Relaxed structures from a DFT study of an O vacancy near the interface of amorphous Al2O3 on amorphous SiO2

They can include metastable forms and reference structures, such as a clean host or a free molecule. Learned potentials proposed many of the starting structures, and made any amorphous part.

A periodic cell (Al104O295Si70), relaxed in HSE06:
469
Lattice="11 11 0 -11 11 0 0 0 24.3453" pbc="T T T"
Al 2.381 8.425 0.063
Al -5.619 12.009 0.131
Al 5.361 12.019 0.111
Al 2.496 13.915 0.146
Al 2.382 19.427 0.058
Al 2.51 2.908 0.153
O 2.885 6.342 0.224
O 2.873 17.349 0.216
Si -3.885 7.417 0.258
Si 7.118 7.429 0.278
O 1.049 1.96 0.378
Si -2.122 5.145 0.416
O -6.815 8.722 0.365
O 4.18 8.729 0.364
O 1.039 12.959 0.371
Si -2.116 16.163 0.432
O -6.903 13.17 0.508
O 4.077 13.172 0.503
O -8.623 10.303 0.611
O 2.359 10.304 0.612
Al -5.014 15.837 0.607
Al 5.978 15.828 0.591
Al -10.126 11.224 0.765
Al 0.851 11.223 0.771
Al -0.49 2.801 0.856
Al -0.49 13.811 0.859
O -3.374 4.357 1.147
O -4.945 6.549 1.187
O 6.056 6.557 1.201
Al -1.157 7.758 1.228
O -1.534 12.517 1.204
O 9.452 12.518 1.203
O -3.365 15.361 1.155
O -2.917 8.304 1.256
O 8.086 8.313 1.276
Al -1.159 18.767 1.25
O -1.447 6.029 1.633
Al -7.169 10.027 1.618
Al 3.821 10.044 1.608
O 1.863 8.001 1.708
O -5.861 11.204 1.741
O 5.14 11.212 1.726
O -1.455 17.043 1.657
O 1.861 19.007 1.705
O 2.641 3.683 1.782
O 2.63 14.688 1.775
Al 2.38 17.328 1.945
Al 2.386 6.325 1.952
O -5.57 15.113 2.092
O 5.422 15.11 2.08
Al -6.824 13.942 2.189
Al 4.164 13.944 2.183
O -0.085 3.544 2.402
O -0.088 14.546 2.411
O -10.382 10.863 2.514
O 0.607 10.861 2.521
O -0.488 8.519 2.602
Al -2.497 12.262 2.577
Al 8.502 12.265 2.583
O -0.483 19.53 2.617
Al -3.594 9.092 2.84
O -3.513 10.835 2.792
O 7.484 10.839 2.797
O 1.185 5.531 2.945
Al -5.573 6.777 2.927
Al 5.428 6.779 2.944
Al 7.405 9.097 2.856
Al 1.249 9.191 2.884
O 1.186 16.535 2.95
Al 1.255 20.193 2.889
Al -3.881 4.114 3
Al -0.686 5.144 2.991
O -5.199 8.46 2.963
O 5.803 8.461 2.982
Al -3.877 15.111 3.01
Al -0.685 16.146 3
O -3.92 13.27 3.098
O 7.077 13.273 3.094
Al 1.515 3.686 3.199
O 3.682 6.437 3.206
O -7.931 9.876 3.189
O 3.066 9.883 3.182
Al 1.513 14.684 3.199
O 3.681 17.438 3.192
Al -5.078 11.861 3.272
Al 5.918 11.866 3.263
O -6.59 12.988 3.643
O 4.404 12.989 3.634
O -2.252 4.388 3.683
O -2.249 15.386 3.694
Al 0.313 0.875 3.927
O 1.643 2.001 3.909
O -4.645 5.609 3.931
Al 0.307 11.876 3.933
O 1.642 12.998 3.903
O -4.639 16.608 3.942
O -1.413 12.354 3.979
O 9.594 12.357 3.979
O -2.617 8.391 4.095
O 8.388 8.388 4.101
O -0.841 6.263 4.324
Al -0.813 7.99 4.337
O -0.837 17.263 4.334
Al -0.805 18.991 4.347
O 2.754 4.069 4.445
O 2.754 15.066 4.439
O 0.97 8.545 4.522
O 0.978 19.549 4.528
Al -7.143 10.286 4.698
Al 3.854 10.285 4.693
O -5.46 10.833 4.694
O 5.536 10.841 4.686
Al 3.028 5.75 4.8
Al 3.027 16.75 4.783
Al -7.856 13.338 4.997
Al 3.141 13.335 4.992
Al -1.878 5.186 5.344
Al -1.596 2.378 5.413
O -0.145 3.337 5.41
Al -1.603 13.368 5.42
O -0.143 14.312 5.417
Al -1.877 16.183 5.351
O -10.763 10.891 5.456
O 0.23 10.89 5.46
O -7.441 8.807 5.635
O 3.551 8.8 5.621
O -8.021 11.532 5.606
O 2.975 11.53 5.603
O 4.406 5.703 5.834
Al -4.789 5.937 5.764
Al -3.12 8.211 5.806
Al 7.887 8.21 5.81
O 4.401 16.698 5.822
Al -4.781 16.933 5.772
O -3.011 6.385 6.003
Al 1.866 8.32 5.978
O -3.001 17.384 6.018
Al 1.874 19.326 5.983
O -2.639 3.645 6.054
O 1.993 6.583 6.146
O -3.041 10.033 6.117
O 7.966 10.037 6.112
O -2.637 14.642 6.066
O 1.994 17.585 6.125
O -4.904 7.727 6.173
O 6.102 7.722 6.167
O -1.176 8.342 6.187
Al -4.507 11.026 6.242
Al 6.496 11.027 6.231
O -1.169 19.34 6.189
Al -1.322 10.421 6.447
Al 9.683 10.43 6.438
Al -9.419 11.145 6.59
Al 1.577 11.144 6.589
O -4.446 12.665 6.611
O 6.558 12.662 6.617
O -0.722 5.483 6.733
O -1.518 12.227 6.743
O 9.492 12.237 6.735
O -7.481 13.956 6.693
O 3.515 13.952 6.69
O -0.71 16.47 6.729
Al -6.271 8.528 6.91
Al 4.723 8.515 6.891
Al -0.032 3.933 7.027
Al -0.035 14.915 7.03
O -4.905 15.587 7.028
O 6.09 15.586 7.02
Al -3.897 14.161 7.165
Al 7.106 14.166 7.156
Al 4.334 4.54 7.277
O -5.407 10.001 7.291
O 5.591 9.987 7.259
Al 4.33 15.538 7.266
O -9.319 9.513 7.361
O 1.677 9.509 7.351
Al -1.202 6.912 7.623
Al -1.197 17.898 7.615
O 1.256 1.451 7.7
O 1.537 4.226 7.683
O 1.248 12.445 7.705
O 1.535 15.221 7.681
Al 1.831 16.932 7.839
Al 1.831 5.935 7.879
Al 2.506 2.799 8.248
O -0.916 10.477 8.192
O 10.101 10.481 8.178
Al 2.501 13.797 8.245
Al -0.504 1.314 8.324
O 3.543 5.861 8.338
Al -0.513 12.304 8.337
O 3.534 16.86 8.327
O -0.884 3.111 8.374
O -0.889 14.101 8.378
O 0.442 6.967 8.463
O -2.274 8.121 8.513
O -7.021 8.747 8.532
O 3.986 8.741 8.519
O 0.453 17.947 8.455
O -2.253 19.109 8.513
O -2.295 16.689 8.749
O -2.295 5.701 8.763
Al -8.583 9.385 9.028
Al 2.42 9.377 9.01
Al -5.329 9.607 9.036
Al 5.693 9.593 9.001
O -3.652 14.284 8.969
O 7.357 14.299 8.955
O -6.75 14.606 8.981
O 4.246 14.612 8.977
Al -2.107 9.712 9.235
Al 8.917 9.703 9.216
Al -2.027 4.051 9.349
O 7.302 10.374 9.322
Al -2.037 15.043 9.343
Al -3.278 6.997 9.415
O -3.721 10.388 9.38
Al -3.265 17.99 9.411
O -4.804 7.91 9.632
O 6.21 7.904 9.623
O 5.038 11.107 9.708
O -5.996 11.089 9.785
Al 5.829 14.642 9.833
O 1.933 2.703 9.94
O 1.919 13.702 9.934
Al -5.178 14.633 9.852
O 2.403 10.849 9.964
O -8.604 10.852 9.994
Al 3.715 5.319 10.121
O 1.736 5.45 10.129
Al 3.714 16.307 10.112
O -0.191 1.031 10.16
Al 0.657 6.878 10.243
O -0.215 12.031 10.182
O 1.749 16.428 10.163
Al 0.671 17.852 10.232
O 1.886 8.199 10.293
O 1.882 19.187 10.297
O -5.39 16.276 10.397
O 5.617 16.28 10.387
Al 6.648 11.632 10.505
Al -4.392 11.622 10.591
O -1.493 9.855 10.834
O 9.51 9.863 10.822
Al -9.463 12.229 10.829
Al 1.549 12.219 10.809
O -1.234 4.148 10.899
O 8.271 12.214 10.9
O -1.272 15.129 10.898
O -2.765 12.178 11.022
O -3.238 6.743 11.145
O 3.993 6.85 11.113
Al 4.008 10.821 11.099
O -5.118 13.406 11.141
O 5.914 13.398 11.101
O -3.231 17.717 11.137
O 3.989 17.83 11.113
Al 1.496 3.963 11.246
Al -5.159 6.955 11.224
Al 5.849 6.95 11.22
O -0.701 7.253 11.19
Al -7.051 10.814 11.181
Si -1.38 11.395 11.226
Si 9.628 11.41 11.181
O -0.693 18.223 11.171
Al 1.529 14.931 11.269
Si 2.927 7.971 11.599
Si 2.916 18.939 11.605
O 3.294 4.159 11.666
O 3.329 15.123 11.67
O 3.694 9.305 11.844
O -7.323 9.267 11.875
O 5.794 10.909 11.931
O -5.316 10.957 12.016
O 3.068 11.954 12.068
Si -1.952 18.04 12.14
O 0.9 2.403 12.153
O -3.401 3.957 12.246
Si -1.968 7.077 12.153
O -8.11 11.831 12.208
O 0.937 13.344 12.184
O -3.424 14.925 12.301
Si -1.826 4.287 12.402
Si -1.849 15.253 12.402
O 0.879 4.983 12.556
Si 6.439 13.941 12.596
Si -4.628 13.963 12.647
O 0.912 15.919 12.594
O -0.8 11.593 12.721
O 10.17 11.63 12.685
O 1.986 7.386 12.751
O 6.012 7.748 12.779
O -5.009 7.75 12.788
O 1.978 18.341 12.754
O -1.749 16.722 13.044
O -1.762 5.753 13.051
O -2.452 8.254 13.147
O -2.418 19.222 13.132
Si -0.222 2.01 13.284
Si 3.68 4.044 13.263
Si -0.209 12.985 13.312
O 5.316 14.847 13.325
O -5.715 14.955 13.314
Si 3.714 15.003 13.265
O -1.262 3.203 13.438
O -1.263 14.169 13.412
Si 1.613 5.997 13.537
Si 6.09 11.225 13.489
O 6.855 12.667 13.503
Si -5.051 11.23 13.586
O -4.337 12.7 13.619
Si 1.653 16.946 13.552
Si 3.242 12.084 13.697
Si -3.952 8.413 13.796
Si 7.086 8.392 13.781
Si -7.918 12.066 13.853
O 3.025 5.311 14.03
O -7.853 13.689 13.975
O 3.123 13.669 13.99
O 3.09 16.29 14.021
O -4.177 10.012 14.128
O 6.899 9.997 14.097
O 4.654 11.478 14.181
O -6.51 11.368 14.286
O 2.139 11.194 14.451
O 0.649 6.436 14.73
O 0.267 1.67 14.77
O 0.718 17.359 14.772
O 0.169 12.735 14.85
O 7.04 7.709 15.245
O -3.989 7.733 15.261
Si -9.645 11.666 15.431
Si 1.088 11.648 15.597
O 0.651 21.289 15.918
Si -0.005 6.554 16.18
O 0.278 10.408 16.185
Si 0.026 17.547 16.194
O -0.562 19.048 16.344
O -1.194 5.481 16.429
O -0.625 8.029 16.425
O -1.17 16.486 16.452
Si 6.908 7.87 16.838
O -9.069 12.349 16.762
O 1.882 12.364 16.778
Si -4.133 7.88 16.853
Si -0.14 20.432 17.058
O 1.174 6.294 17.239
O 7.199 9.445 17.238
O -5.581 7.309 17.282
O 5.439 7.357 17.276
Si -0.294 9.361 17.269
O -3.909 9.462 17.28
O 1.161 17.317 17.306
O 8.146 12.292 17.468
O -3.17 6.802 17.569
O -2.821 12.212 17.586
O -3.171 17.756 17.561
O 1.733 3.762 17.65
Si -2.145 5.58 17.743
O 9.592 10.208 17.672
O 1.734 14.772 17.692
Si -2.129 16.55 17.761
O -2.825 4.092 17.923
O -7.782 8.334 17.917
O 3.209 8.313 17.922
Si 8.072 10.675 17.906
O -2.765 15.04 17.945
O -1.551 9.989 18.04
Si 1.918 2.235 18.087
Si -3.024 10.617 18.056
Si 1.921 13.239 18.108
Si 1.891 5.258 18.222
O 3.453 5.696 18.241
Si -6.773 7.13 18.318
Si 4.242 7.122 18.297
Si 1.878 16.265 18.275
O 3.435 16.707 18.297
O 0.75 20.098 18.358
O 0.723 8.994 18.453
Si 8.018 13.579 18.508
Si -2.947 13.544 18.574
O -7.662 13.038 18.839
O 3.36 13.015 18.816
O -1.22 6.104 18.974
Si -8.779 9.034 18.967
Si 2.221 8.999 18.988
O -1.24 17.083 19.011
O 0.793 1.698 19.148
O -8.304 10.53 19.238
O 2.657 10.516 19.201
O 0.814 12.697 19.182
O -4.432 13.324 19.218
O 6.558 13.305 19.183
O 7.44 10.815 19.414
O -3.703 10.797 19.527
O -1.907 2.463 19.74
O 1.143 5.269 19.668
O 1.127 16.26 19.718
O -1.893 13.434 19.824
O -6.3 7.293 19.874
O 4.718 7.251 19.857
Si -7.637 11.82 19.905
Si 3.404 11.772 19.854
Si 6.415 11.923 20.04
O 4.916 11.347 20.069
Si -4.631 11.99 20.135
O -6.136 11.461 20.232
Si -0.299 5.752 20.257
Si -0.318 16.742 20.297
O 2.316 19.153 20.329
O 2.358 8.145 20.357
Si 0.818 1.396 20.757
Si 0.883 12.394 20.788
O -1.253 4.706 21.023
Si -1.412 3.136 21.14
Si 3.673 7.522 21.071
Si -7.369 7.55 21.072
O 2.475 12.203 21.141
O -1.253 15.687 21.077
O -8.602 12.245 21.159
Si -1.349 14.111 21.205
O -0.002 0.107 21.252
O 0.029 11.137 21.31
O 0.024 6.81 21.4
O -0.014 17.826 21.42
O 0.076 2.608 21.512
O 0.171 13.636 21.528
O 6.667 12.239 21.573
O -4.321 12.369 21.643
O 3.371 6.204 21.939
O 3.343 17.223 21.935
O 4.328 8.621 22.055
O -6.725 8.65 22.065
O -1.023 8.976 22.078
O -1.061 19.989 22.114
O -2.456 2.833 22.329
O -2.324 13.764 22.44
Si -0.858 10.506 22.526
Si 10.141 10.528 22.516
Si 0.033 7.865 22.607
Si 0.009 18.881 22.625
O -2.314 11.172 22.709
O 8.72 11.25 22.722
Si 7.72 12.506 22.747
Si -3.237 12.484 22.812
O 1.539 8.344 22.935
O 1.521 19.353 22.937
O 2.498 4.074 23.268
Si 3.43 5.374 23.322
O 2.487 15.081 23.262
Si 3.415 16.383 23.311
Si -5.954 9.159 23.354
Si 5.05 9.162 23.357
O -5.864 10.728 23.377
O 5.103 10.733 23.367
O -4.548 8.363 23.517
O 6.466 8.391 23.546
O -6.038 15.924 23.616
O 4.948 15.933 23.603
O -3.012 6.231 23.89
O -3.012 17.243 23.905
O -0.128 21.535 23.936
O -0.524 7.383 24.045
O -0.161 10.507 23.963
O 6.872 12.75 24.096
O -0.53 18.393 24.068
O -1.04 4.142 24.221
O -4.079 12.708 24.17
O -1.015 15.176 24.245
